Relaxed structures from a DFT study of Ti at the coincidence interface of Ir(111) with β-Si3N4(0001)

They can include metastable forms and reference structures, such as a clean host or a free molecule. Learned potentials proposed many of the starting structures, and made any amorphous part.

A periodic cell (Ir124N96Si72Ti), relaxed in r2SCAN with the first 67 atoms held:
293
Lattice="13.5935 0 0 -6.7967 11.7723 0 -0.6622 -0.2067 22.9038" pbc="T T T"
Ir -0.175 1.789 1.442
Ir 5.171 1.795 1.435
Ir 10.735 1.868 1.389
Ir 0.954 4.197 1.37
Ir -2.969 6.338 1.383
Ir -3.002 11.196 1.44
Ir -0.253 11.193 1.434
Ir 9.219 4.051 1.47
Ir 7.773 6.46 1.53
Ir -0.32 6.565 1.455
Ir 2.485 6.605 1.521
Ir 5.256 11.116 1.526
Ir -1.621 4.132 1.635
Ir 3.691 4.161 1.587
Ir 6.486 4.155 1.584
Ir -4.312 8.729 1.578
Ir 1.13 8.877 1.57
Ir 3.842 8.855 1.643
Ir -5.702 11.151 1.582
Ir 2.544 11.29 1.57
Ir 2.469 1.737 1.694
Ir 7.839 1.787 1.68
Ir 5.148 6.513 1.658
Ir 6.515 8.815 1.656
Ir -1.596 8.893 1.679
Si 2.797 -0.15 20.997
N 4.523 0.003 20.964
N 11.264 1.145 21
N 2.027 1.412 20.97
N 6.979 1.462 20.963
Si 5.244 1.575 20.997
N 0.154 5.288 21.009
N 8.917 5.367 21.014
N -2.249 8.92 20.965
N 1.953 9.21 21.017
N 6.962 9.413 21.047
Si -1.275 10.36 20.984
Si -1.239 2.528 21.108
Si 9.57 3.732 21.108
N 4.636 4.958 21.062
Si -1.589 5.54 21.111
Si 5.614 6.447 21.135
Si 2.742 7.613 21.112
Si 5.185 9.518 21.121
N -2.284 3.933 21.216
N 4.514 7.858 21.194
N 8.872 -0.081 22.366
Si 10.645 0.282 22.378
Si 7.887 1.444 22.43
Si 1.595 2.211 22.436
N 4.719 2.359 22.413
N 2.426 3.825 22.381
Si 4.23 4.003 22.446
Si 1.222 5.179 22.379
Si 8.481 6.345 22.387
N 6.786 6.453 22.375
N 2.162 6.594 22.355
N -4.546 8.063 22.375
Si -2.733 8.147 22.429
Si -5.604 9.538 22.435
Si 1.342 10.043 22.408
N -0.333 10.408 22.403
N 4.593 10.528 22.363
N -4.419 10.777 22.409
N -0.151 2.511 22.5
N 9.013 2.805 22.5
N -2.12 6.487 22.5
Ir 11.981 1.029 3.634
Ir 1.073 5.694 3.633
Ir 9.277 5.688 3.649
Ir 3.865 0.969 3.736
Ir 6.5 0.971 3.744
Ir -4.33 10.394 3.74
Ir 1.108 10.445 3.74
Ir -1.624 10.466 3.741
Ir 1.073 0.991 3.801
Ir 9.28 1.035 3.807
Ir -0.259 3.345 3.787
Ir 2.425 3.344 3.826
Ir 5.145 3.345 3.751
Ir 7.906 3.371 3.785
Ir 10.623 3.364 3.815
Ir -1.613 5.699 3.784
Ir 3.772 5.713 3.781
Ir 6.529 5.688 3.788
Ir -2.968 8.035 3.808
Ir -0.25 8.048 3.775
Ir 7.904 8.035 3.775
Ir 2.436 8.077 3.772
Ir 5.169 8.064 3.825
Ir 6.549 10.423 3.798
Ir 3.839 10.456 3.763
Ir 7.905 0.228 5.94
Ir -4.363 7.266 5.95
Ir -0.279 0.204 6.012
Ir 2.436 0.214 5.976
Ir 5.163 0.221 5.992
Ir 10.632 0.207 5.989
Ir -1.631 2.552 5.969
Ir 1.083 2.553 6.014
Ir 3.821 2.563 5.956
Ir 6.548 2.568 5.97
Ir 9.26 2.591 6.005
Ir -2.997 4.941 5.979
Ir -0.245 4.916 5.971
Ir 2.449 4.928 5.971
Ir 5.155 4.906 5.968
Ir 7.882 4.939 5.991
Ir -1.612 7.26 5.96
Ir 1.122 7.276 5.978
Ir 3.798 7.279 6.011
Ir 6.526 7.267 6.014
Ir -5.696 9.622 5.968
Ir -2.994 9.629 5.958
Ir -0.266 9.634 5.952
Ir 2.455 9.639 5.968
Ir 5.182 9.635 6.024
Ir -0.249 6.488 8.144
Ir -1.63 8.824 8.121
Ir 1.091 8.842 8.146
Ir -2.993 11.184 8.139
Ir 2.477 11.207 8.15
Ir -0.192 11.254 8.143
Ir 2.454 1.739 8.248
Ir -0.277 1.76 8.234
Ir 5.184 1.792 8.176
Ir 7.911 1.801 8.183
Ir 10.642 1.803 8.225
Ir 1.089 4.136 8.21
Ir 3.795 4.132 8.172
Ir 6.534 4.135 8.186
Ir -1.614 4.157 8.156
Ir 9.262 4.165 8.226
Ir -3.056 6.539 8.19
Ir 5.153 6.463 8.182
Ir -4.359 8.838 8.238
Ir 3.792 8.836 8.193
Ir 6.514 8.844 8.229
Ir -5.713 11.226 8.209
Ir 2.417 6.484 8.344
Ir 7.9 6.53 8.263
Ir 5.172 11.172 8.325
Ir -1.493 10.417 10.17
Ir 9.276 1.001 10.332
Ir 2.46 3.34 10.322
Ir -1.686 5.86 10.255
Ir -0.284 8.036 10.293
Ir 5.065 7.976 10.336
Ir 3.944 0.913 10.378
Ir 6.722 0.98 10.439
Ir -0.197 3.218 10.407
Ir 5.205 3.288 10.411
Ir 7.951 3.364 10.419
Ir 10.696 3.428 10.41
Ir 6.531 5.69 10.386
Ir 1.164 10.39 10.36
Ir -4.326 10.483 10.35
Ir 11.886 0.931 10.482
Ir 3.814 5.562 10.482
Ir 9.213 5.809 10.503
Ir 7.837 8.128 10.495
Ir 6.582 10.458 10.491
Ir 0.961 5.612 10.568
Ir -2.931 8.206 10.582
Ti 1.132 1.069 10.699
Ir 2.309 7.997 10.665
Ir 3.799 10.345 10.665
N 2.172 9.658 11.968
N 7.019 9.319 12.349
Si 5.191 1.84 12.414
Si 5.251 9.521 12.439
Si -1.416 10.384 12.435
N 4.353 0.206 12.495
N 11.581 1.095 12.51
N 1.718 1.243 12.527
N 6.827 1.352 12.502
Si -1.148 2.571 12.498
Si 9.398 3.757 12.453
N -2.375 3.863 12.498
N 0.159 5.406 12.518
N 9 5.411 12.525
Si -1.564 5.52 12.497
Si 5.795 6.306 12.474
Si 3.233 6.897 12.509
N 4.787 7.819 12.472
N -2.328 8.903 12.489
Si -4.159 11.542 12.47
N 4.265 5.401 12.652
Si 1.556 10.22 13.643
N 9.083 0.048 13.685
N -0.235 10.329 13.746
Si 10.867 0.214 13.784
Si 7.967 1.422 13.777
N 2.214 3.905 13.778
N -4.564 7.864 13.827
Si -2.812 8.015 13.848
Si -5.578 9.289 13.81
Si 1.483 2.293 13.861
N 4.72 2.635 13.882
N 8.963 2.872 13.877
Si 3.924 4.187 13.89
Si 1.163 5.331 13.872
Si 8.396 6.247 13.876
N -2.086 6.409 13.905
N 2.243 6.741 13.91
N 4.765 10.358 13.878
N -4.557 10.687 13.919
N -0.222 2.604 13.964
N 6.644 6.321 13.953
N 2.013 9.314 15.141
N 4.528 0.016 15.216
Si -1.222 10.33 15.235
N 11.328 1.049 15.277
N 2.016 1.443 15.306
N 7.001 1.448 15.263
Si 5.241 1.659 15.265
Si -1.254 2.505 15.338
Si 9.528 3.74 15.305
N -2.304 3.927 15.298
N 4.495 5.002 15.337
N 0.19 5.388 15.326
N 8.842 5.364 15.328
Si -1.578 5.548 15.33
Si 5.565 6.41 15.334
Si 2.738 7.69 15.267
N 4.517 7.851 15.25
N -2.259 8.887 15.282
N 7.005 9.287 15.269
Si 5.249 9.473 15.298
Si -4.044 11.597 15.301
Si 1.538 10.159 16.638
N 9.05 0.006 16.67
Si 10.815 0.19 16.703
Si 8 1.44 16.694
Si 1.523 2.32 16.731
N 4.756 2.511 16.718
N 9.031 2.885 16.747
N 2.245 3.946 16.733
Si 1.202 5.39 16.736
Si 8.329 6.233 16.743
N 2.222 6.851 16.723
N -4.546 7.856 16.73
Si -2.78 8.043 16.718
Si -5.594 9.287 16.716
N -0.229 10.317 16.671
N 4.75 10.341 16.732
N -4.561 10.737 16.728
N -0.248 2.484 16.768
Si 4.011 4.126 16.755
N -2.054 6.421 16.763
N 6.556 6.407 16.767
N 4.519 0.006 18.116
N 7.013 1.457 18.137
Si 5.24 1.63 18.144
N -2.262 8.893 18.147
N 2.017 9.295 18.109
Si -1.228 10.343 18.119
N 11.323 1.043 18.151
N 2.011 1.446 18.16
Si -1.243 2.492 18.201
Si 9.543 3.745 18.19
N -2.284 3.93 18.219
N 4.531 4.98 18.192
N 0.207 5.397 18.172
N 8.804 5.358 18.177
Si -1.562 5.553 18.2
Si 5.562 6.429 18.208
Si 2.749 7.676 18.171
N 4.514 7.859 18.196
N 7 9.314 18.163
Si 5.23 9.48 18.185
Si -4.047 11.594 18.154
N 9.052 0 19.613
Si 10.816 0.194 19.586
Si 8.013 1.446 19.571
Si 1.52 2.321 19.588
N -0.252 2.483 19.642
N 4.749 2.496 19.581
N 9.04 2.896 19.635
N 2.255 3.945 19.647
Si 4.037 4.119 19.626
Si 1.202 5.38 19.6
Si 8.321 6.23 19.605
N -2.047 6.416 19.641
N 6.562 6.431 19.636
N 2.25 6.809 19.607
N -4.558 7.859 19.637
Si -2.784 8.034 19.578
Si -5.605 9.311 19.607
Si 1.524 10.143 19.566
N -0.235 10.332 19.556
N 4.728 10.345 19.616
N -4.553 10.735 19.583

A periodic cell (Ir125N96Si72Ti), relaxed in r2SCAN with the first 67 atoms held:
294
Lattice="13.5935 0 0 -6.7967 11.7723 0 -0.6622 -0.2067 22.9038" pbc="T T T"
Ir -0.175 1.789 1.442
Ir 5.171 1.795 1.435
Ir 10.735 1.868 1.389
Ir 0.954 4.197 1.37
Ir -2.969 6.338 1.383
Ir -3.002 11.196 1.44
Ir -0.253 11.193 1.434
Ir 9.219 4.051 1.47
Ir 7.773 6.46 1.53
Ir -0.32 6.565 1.455
Ir 2.485 6.605 1.521
Ir 5.256 11.116 1.526
Ir -1.621 4.132 1.635
Ir 3.691 4.161 1.587
Ir 6.486 4.155 1.584
Ir -4.312 8.729 1.578
Ir 1.13 8.877 1.57
Ir 3.842 8.855 1.643
Ir -5.702 11.151 1.582
Ir 2.544 11.29 1.57
Ir 2.469 1.737 1.694
Ir 7.839 1.787 1.68
Ir 5.148 6.513 1.658
Ir 6.515 8.815 1.656
Ir -1.596 8.893 1.679
Si 2.797 -0.15 20.997
N 4.523 0.003 20.964
N 11.264 1.145 21
N 2.027 1.412 20.97
N 6.979 1.462 20.963
Si 5.244 1.575 20.997
N 0.154 5.288 21.009
N 8.917 5.367 21.014
N -2.249 8.92 20.965
N 1.953 9.21 21.017
N 6.962 9.413 21.047
Si -1.275 10.36 20.984
Si -1.239 2.528 21.108
Si 9.57 3.732 21.108
N 4.636 4.958 21.062
Si -1.589 5.54 21.111
Si 5.614 6.447 21.135
Si 2.742 7.613 21.112
Si 5.185 9.518 21.121
N -2.284 3.933 21.216
N 4.514 7.858 21.194
N 8.872 -0.081 22.366
Si 10.645 0.282 22.378
Si 7.887 1.444 22.43
Si 1.595 2.211 22.436
N 4.719 2.359 22.413
N 2.426 3.825 22.381
Si 4.23 4.003 22.446
Si 1.222 5.179 22.379
Si 8.481 6.345 22.387
N 6.786 6.453 22.375
N 2.162 6.594 22.355
N -4.546 8.063 22.375
Si -2.733 8.147 22.429
Si -5.604 9.538 22.435
Si 1.342 10.043 22.408
N -0.333 10.408 22.403
N 4.593 10.528 22.363
N -4.419 10.777 22.409
N -0.151 2.511 22.5
N 9.013 2.805 22.5
N -2.12 6.487 22.5
Ir 11.986 1.023 3.636
Ir 1.075 5.689 3.633
Ir 9.282 5.683 3.641
Ir 3.864 0.967 3.736
Ir 6.501 0.97 3.744
Ir 5.148 3.341 3.749
Ir -4.325 10.391 3.737
Ir 1.114 10.441 3.74
Ir -1.618 10.467 3.733
Ir 1.077 0.987 3.8
Ir 9.287 1.029 3.807
Ir -0.254 3.34 3.784
Ir 2.429 3.339 3.828
Ir 7.913 3.362 3.785
Ir 10.629 3.359 3.808
Ir -1.608 5.692 3.783
Ir 3.777 5.71 3.782
Ir 6.53 5.678 3.785
Ir -2.962 8.03 3.801
Ir -0.246 8.044 3.768
Ir 7.909 8.029 3.762
Ir 2.44 8.074 3.771
Ir 5.17 8.063 3.823
Ir 6.554 10.419 3.805
Ir 3.841 10.452 3.759
Ir 7.91 0.219 5.931
Ir -4.351 7.258 5.931
Ir -2.983 9.623 5.945
Ir -0.258 9.629 5.943
Ir -0.274 0.195 6.016
Ir 2.442 0.208 5.98
Ir 5.173 0.214 5.985
Ir 10.639 0.192 5.99
Ir -1.616 2.535 5.978
Ir 1.084 2.548 6.015
Ir 3.82 2.555 5.962
Ir 6.55 2.562 5.968
Ir 9.267 2.58 5.991
Ir -2.982 4.927 5.976
Ir -0.239 4.907 5.97
Ir 2.454 4.926 5.965
Ir 5.153 4.899 5.973
Ir 7.892 4.931 5.984
Ir -1.6 7.253 5.951
Ir 1.131 7.271 5.972
Ir 3.806 7.273 6.008
Ir 6.532 7.25 5.988
Ir -5.69 9.624 5.977
Ir 2.464 9.632 5.972
Ir 5.188 9.625 6.021
Ir -0.242 6.481 8.132
Ir -1.618 8.815 8.111
Ir 1.099 8.833 8.138
Ir -2.969 11.173 8.127
Ir -0.182 11.245 8.142
Ir 2.493 1.747 8.213
Ir 5.196 1.779 8.17
Ir 7.922 1.786 8.176
Ir 10.643 1.79 8.201
Ir -1.601 4.132 8.153
Ir 1.102 4.136 8.199
Ir 3.803 4.125 8.176
Ir 6.546 4.123 8.182
Ir 9.272 4.139 8.209
Ir -3.025 6.518 8.182
Ir 5.16 6.458 8.187
Ir 7.913 6.479 8.188
Ir -4.327 8.823 8.175
Ir 3.805 8.825 8.195
Ir 6.525 8.816 8.21
Ir -5.702 11.196 8.222
Ir 2.485 11.197 8.154
Ir -0.264 1.745 8.251
Ir 2.426 6.48 8.346
Ir 5.179 11.153 8.331
Ir -1.659 5.807 10.24
Ir -1.484 10.403 10.168
Ir 9.305 0.99 10.32
Ir 2.459 3.321 10.329
Ir -0.276 8.017 10.283
Ir 7.947 8.041 10.323
Ir 1.155 10.384 10.349
Ir 3.919 0.91 10.397
Ir 6.713 0.981 10.426
Ir -0.228 3.27 10.411
Ir 5.215 3.282 10.401
Ir 7.958 3.354 10.415
Ir 10.69 3.391 10.424
Ir 6.547 5.688 10.391
Ir 5.133 8.001 10.357
Ir -4.327 10.412 10.36
Ir 11.934 0.905 10.537
Ir 1.149 1.032 10.538
Ir 3.818 5.553 10.465
Ir 9.221 5.773 10.474
Ir 0.978 5.617 10.584
Ir -2.923 8.196 10.572
Ir 6.612 10.343 10.561
Ir 2.322 7.996 10.654
Ir 3.782 10.349 10.683
N 2.143 9.657 11.982
Si 5.174 1.865 12.394
Si 9.326 3.779 12.431
Si -1.42 10.386 12.425
Si -4.108 11.495 12.43
N 4.354 0.214 12.511
N 6.796 1.356 12.5
Si -1.201 2.677 12.464
N -2.439 3.893 12.533
N 0.119 5.416 12.542
N 8.982 5.439 12.527
Si -1.602 5.555 12.492
Si 5.781 6.306 12.46
Si 3.216 6.891 12.489
N 4.775 7.827 12.512
N -2.367 8.934 12.5
Si 5.062 9.539 12.487
N 1.626 1.135 12.588
N 11.685 1.055 12.622
N 4.253 5.405 12.645
N 6.799 9.789 12.62
Ti -0.113 0.076 12.73
Si 1.517 10.224 13.636
N 9.016 0.078 13.691
Si 7.909 1.457 13.774
N 2.199 3.929 13.768
N -4.628 7.901 13.8
Si -2.853 8.043 13.841
N -0.26 10.33 13.752
Si 10.739 0.264 13.865
Si 1.504 2.337 13.865
N -0.234 2.5 13.94
N 4.687 2.642 13.878
N 8.937 2.884 13.873
Si 3.919 4.206 13.885
Si 1.14 5.365 13.868
Si 8.365 6.26 13.864
N -2.123 6.44 13.909
N 2.234 6.753 13.905
Si -5.641 9.308 13.867
N -4.645 10.736 13.928
N 6.617 6.343 13.953
N 4.678 10.437 13.954
N 1.99 9.33 15.139
N 4.503 0.024 15.217
Si -1.247 10.337 15.235
N 11.28 1.085 15.318
N 2.008 1.464 15.301
N 6.969 1.47 15.268
Si 5.212 1.673 15.263
Si 9.509 3.757 15.293
N -2.309 3.943 15.286
N 4.479 5.018 15.337
N 0.172 5.391 15.325
N 8.826 5.384 15.321
Si -1.597 5.574 15.324
Si 5.545 6.43 15.334
Si 2.713 7.704 15.264
N 4.49 7.878 15.262
N -2.306 8.909 15.283
N 6.96 9.316 15.318
Si 5.201 9.496 15.348
Si -4.057 11.615 15.314
Si -1.275 2.522 15.35
Si 1.515 10.168 16.64
N 9.024 0.019 16.671
Si 10.781 0.208 16.744
Si 7.978 1.46 16.692
Si 1.515 2.338 16.739
N 4.733 2.52 16.719
N 9.018 2.9 16.738
N 2.231 3.96 16.727
Si 1.187 5.402 16.736
Si 8.31 6.242 16.742
N 2.204 6.863 16.72
N -4.568 7.869 16.725
Si -2.8 8.055 16.722
Si -5.613 9.299 16.745
N -0.251 10.322 16.668
N -4.584 10.753 16.733
N -0.258 2.49 16.765
Si 3.999 4.139 16.757
N -2.068 6.436 16.763
N 6.539 6.421 16.765
N 4.723 10.364 16.771
N 4.509 0.014 18.114
N 7.001 1.47 18.138
Si 5.228 1.639 18.145
N -2.277 8.901 18.148
N 2.004 9.303 18.105
Si -1.241 10.348 18.122
N 11.31 1.059 18.169
N 2.002 1.455 18.157
Si -1.253 2.505 18.208
Si 9.533 3.754 18.187
N -2.293 3.939 18.21
N 4.522 4.987 18.193
N 0.198 5.402 18.172
N 8.793 5.367 18.172
Si -1.571 5.563 18.199
Si 5.552 6.436 18.212
Si 2.736 7.684 18.171
N 4.503 7.866 18.198
N 6.987 9.322 18.182
Si 5.217 9.487 18.208
Si -4.054 11.603 18.16
N 9.045 0.004 19.609
Si 10.807 0.199 19.6
Si 8.007 1.452 19.572
Si 1.518 2.326 19.594
N -0.254 2.489 19.639
N 4.742 2.5 19.582
N 9.037 2.901 19.63
N 2.25 3.949 19.642
Si 4.033 4.123 19.63
Si 1.197 5.384 19.601
Si 8.317 6.232 19.609
N -2.051 6.419 19.64
N 6.558 6.435 19.633
N 2.244 6.813 19.603
N -4.562 7.862 19.634
Si -2.788 8.037 19.583
Si -5.607 9.313 19.618
Si 1.518 10.145 19.57
N -0.241 10.334 19.551
N 4.719 10.351 19.628
N -4.557 10.739 19.582

A periodic cell (Ir125N96Si72Ti), relaxed in r2SCAN with the first 67 atoms held:
294
Lattice="13.5935 0 0 -6.7967 11.7723 0 -0.6622 -0.2067 22.9038" pbc="T T T"
Ir -0.175 1.789 1.442
Ir 5.171 1.795 1.435
Ir 10.735 1.868 1.389
Ir 0.954 4.197 1.37
Ir -2.969 6.338 1.383
Ir -3.002 11.196 1.44
Ir -0.253 11.193 1.434
Ir 9.219 4.051 1.47
Ir 7.773 6.46 1.53
Ir -0.32 6.565 1.455
Ir 2.485 6.605 1.521
Ir 5.256 11.116 1.526
Ir -1.621 4.132 1.635
Ir 3.691 4.161 1.587
Ir 6.486 4.155 1.584
Ir -4.312 8.729 1.578
Ir 1.13 8.877 1.57
Ir 3.842 8.855 1.643
Ir -5.702 11.151 1.582
Ir 2.544 11.29 1.57
Ir 2.469 1.737 1.694
Ir 7.839 1.787 1.68
Ir 5.148 6.513 1.658
Ir 6.515 8.815 1.656
Ir -1.596 8.893 1.679
Si 2.797 -0.15 20.997
N 4.523 0.003 20.964
N 11.264 1.145 21
N 2.027 1.412 20.97
N 6.979 1.462 20.963
Si 5.244 1.575 20.997
N 0.154 5.288 21.009
N 8.917 5.367 21.014
N -2.249 8.92 20.965
N 1.953 9.21 21.017
N 6.962 9.413 21.047
Si -1.275 10.36 20.984
Si -1.239 2.528 21.108
Si 9.57 3.732 21.108
N 4.636 4.958 21.062
Si -1.589 5.54 21.111
Si 5.614 6.447 21.135
Si 2.742 7.613 21.112
Si 5.185 9.518 21.121
N -2.284 3.933 21.216
N 4.514 7.858 21.194
N 8.872 -0.081 22.366
Si 10.645 0.282 22.378
Si 7.887 1.444 22.43
Si 1.595 2.211 22.436
N 4.719 2.359 22.413
N 2.426 3.825 22.381
Si 4.23 4.003 22.446
Si 1.222 5.179 22.379
Si 8.481 6.345 22.387
N 6.786 6.453 22.375
N 2.162 6.594 22.355
N -4.546 8.063 22.375
Si -2.733 8.147 22.429
Si -5.604 9.538 22.435
Si 1.342 10.043 22.408
N -0.333 10.408 22.403
N 4.593 10.528 22.363
N -4.419 10.777 22.409
N -0.151 2.511 22.5
N 9.013 2.805 22.5
N -2.12 6.487 22.5
Ir 11.988 1.024 3.636
Ir 1.079 5.691 3.631
Ir 9.281 5.683 3.646
Ir 3.867 0.972 3.743
Ir 6.501 0.972 3.746
Ir -4.321 10.391 3.744
Ir 1.117 10.443 3.738
Ir -1.611 10.468 3.736
Ir 1.083 0.99 3.797
Ir 9.284 1.031 3.806
Ir -0.251 3.34 3.788
Ir 2.441 3.338 3.832
Ir 5.156 3.341 3.751
Ir 7.912 3.361 3.787
Ir 10.627 3.36 3.806
Ir -1.607 5.694 3.781
Ir 3.781 5.702 3.78
Ir 6.534 5.677 3.786
Ir -2.96 8.028 3.803
Ir -0.244 8.047 3.772
Ir 7.914 8.023 3.763
Ir 2.445 8.07 3.769
Ir 5.176 8.056 3.825
Ir 3.844 10.449 3.758
Ir 6.561 10.422 3.799
Ir 7.921 0.219 5.936
Ir -4.345 7.261 5.944
Ir -2.985 9.629 5.932
Ir -0.248 9.63 5.948
Ir -0.26 0.192 6.022
Ir 2.457 0.211 5.974
Ir 5.196 0.211 6.008
Ir 10.646 0.204 5.971
Ir -1.609 2.541 5.971
Ir 1.097 2.548 6.001
Ir 3.828 2.552 5.98
Ir 6.562 2.562 5.977
Ir 9.279 2.578 6.005
Ir -2.975 4.93 5.981
Ir -0.229 4.902 5.954
Ir 2.467 4.929 5.976
Ir 5.164 4.899 5.975
Ir 7.899 4.934 5.989
Ir -1.596 7.254 5.951
Ir 1.139 7.269 5.969
Ir 3.81 7.272 6.008
Ir 6.539 7.259 6.007
Ir -5.68 9.62 5.971
Ir 2.48 9.642 5.956
Ir 5.197 9.623 6.006
Ir -1.588 4.135 8.149
Ir -0.241 6.473 8.113
Ir -1.618 8.834 8.093
Ir 1.114 8.837 8.123
Ir -2.964 11.172 8.128
Ir -0.251 1.756 8.245
Ir 2.493 1.754 8.23
Ir 5.208 1.778 8.186
Ir 7.935 1.777 8.197
Ir 10.663 1.787 8.213
Ir 1.112 4.146 8.196
Ir 3.818 4.128 8.188
Ir 6.558 4.12 8.189
Ir 9.279 4.142 8.213
Ir -3.012 6.523 8.189
Ir 5.174 6.454 8.187
Ir 7.925 6.491 8.225
Ir -4.318 8.82 8.204
Ir 3.812 8.826 8.191
Ir 6.546 8.833 8.218
Ir -5.676 11.209 8.226
Ir -0.161 11.233 8.162
Ir 2.498 11.177 8.183
Ir 5.229 11.18 8.263
Ir 2.437 6.492 8.359
Ir -1.655 5.775 10.239
Ir -1.49 10.415 10.188
Ir 9.32 0.949 10.33
Ir 2.459 3.343 10.336
Ir -0.278 8.031 10.261
Ir 5.112 7.987 10.332
Ir 3.931 0.912 10.396
Ir -0.22 3.278 10.422
Ir 5.231 3.281 10.417
Ir 7.968 3.343 10.421
Ir 10.694 3.396 10.409
Ir 6.561 5.681 10.402
Ir 7.909 8.063 10.377
Ir 1.195 10.342 10.399
Ir -4.298 10.429 10.368
Ir 3.9 10.366 10.445
Ir 11.942 0.93 10.475
Ir 1.174 1.048 10.477
Ir 6.731 0.971 10.461
Ir 3.834 5.55 10.485
Ir 9.23 5.78 10.494
Ir -2.904 8.184 10.538
Ir 6.642 10.382 10.486
Ir 0.991 5.614 10.573
Ir 2.366 8.019 10.677
N 1.528 9.263 12.25
Si 5.154 1.866 12.411
Si 9.325 3.756 12.438
N 6.893 9.52 12.434
Si 5.149 9.579 12.426
Si -1.495 10.488 12.449
Si -4.249 11.57 12.448
N 4.272 0.24 12.512
N 11.565 1.069 12.513
N 1.652 1.249 12.501
N 6.76 1.289 12.534
Si -1.194 2.558 12.479
N -2.426 3.837 12.52
N 9.027 5.433 12.546
Si -1.669 5.486 12.485
Si 5.792 6.322 12.466
Si 3.256 6.922 12.508
N 4.796 7.843 12.477
N -2.133 8.812 12.532
N 0.108 5.735 12.577
Ti 0.003 7.951 12.57
N 4.248 5.428 12.672
N 9.025 0.038 13.68
Si 1.485 10.222 13.723
Si 10.809 0.223 13.784
Si 7.917 1.422 13.78
Si 1.43 2.31 13.811
N 2.167 3.941 13.752
N -4.614 7.911 13.787
Si -5.654 9.346 13.797
N -0.325 10.285 13.802
N -0.266 2.66 13.944
N 4.686 2.657 13.888
N 8.909 2.878 13.878
Si 3.893 4.205 13.89
Si 1.14 5.354 13.895
Si 8.373 6.27 13.865
N -2.083 6.458 13.909
N 2.17 6.822 13.883
Si -2.88 8.048 13.873
N 4.624 10.35 13.894
N -4.565 10.694 13.91
N 6.624 6.332 13.958
N 4.485 0.04 15.233
N 1.951 9.319 15.201
N 11.288 1.066 15.272
N 6.964 1.45 15.273
N 1.972 1.466 15.268
Si 5.207 1.679 15.271
Si -1.291 2.524 15.325
Si 9.488 3.756 15.296
N -2.34 3.95 15.294
N 4.452 5.022 15.34
N 0.164 5.412 15.338
N 8.825 5.392 15.322
Si -1.61 5.561 15.346
Si 5.538 6.42 15.332
Si 2.712 7.716 15.29
N 4.481 7.859 15.252
N -2.319 8.903 15.31
N 6.957 9.317 15.272
Si 5.197 9.489 15.293
Si -1.295 10.351 15.287
Si -4.085 11.621 15.287
N 9.019 0.018 16.678
Si 10.787 0.202 16.705
Si 7.973 1.454 16.697
Si 1.492 2.329 16.712
N 4.731 2.526 16.725
N 9.002 2.901 16.741
N 2.219 3.955 16.724
Si 1.182 5.396 16.75
Si 8.299 6.243 16.743
N 2.201 6.855 16.729
N -4.585 7.869 16.725
Si -2.823 8.051 16.743
Si -5.63 9.307 16.71
Si 1.5 10.174 16.679
N -0.269 10.329 16.695
N 4.716 10.35 16.737
N -4.594 10.756 16.718
N -0.277 2.499 16.753
Si 3.985 4.138 16.761
N -2.079 6.436 16.774
N 6.528 6.412 16.765
N 4.496 0.016 18.122
N 11.306 1.051 18.15
N 1.988 1.456 18.142
N 6.994 1.466 18.143
Si 5.221 1.639 18.148
N 1.996 9.299 18.126
Si -1.256 10.352 18.142
Si -4.07 11.604 18.147
Si -1.26 2.498 18.198
Si 9.526 3.754 18.187
N -2.3 3.937 18.214
N 4.511 4.988 18.196
N 0.19 5.403 18.179
N 8.787 5.367 18.172
Si -1.579 5.558 18.208
Si 5.543 6.436 18.212
Si 2.734 7.682 18.179
N 4.497 7.867 18.195
N -2.289 8.902 18.16
N 6.98 9.325 18.164
Si 5.211 9.49 18.186
N 9.043 0.005 19.613
Si 10.808 0.198 19.589
Si 8.005 1.452 19.571
Si 1.512 2.322 19.585
N -0.26 2.485 19.634
N 4.739 2.501 19.585
N 9.033 2.901 19.631
N 2.246 3.946 19.643
Si 4.028 4.122 19.631
Si 1.196 5.381 19.603
Si 8.312 6.232 19.608
N -2.057 6.419 19.645
N 6.553 6.434 19.632
N 2.242 6.809 19.608
N -4.569 7.862 19.635
Si -2.798 8.035 19.59
Si -5.615 9.316 19.605
Si 1.516 10.148 19.58
N -0.243 10.336 19.56
N 4.719 10.349 19.619
N -4.564 10.742 19.578
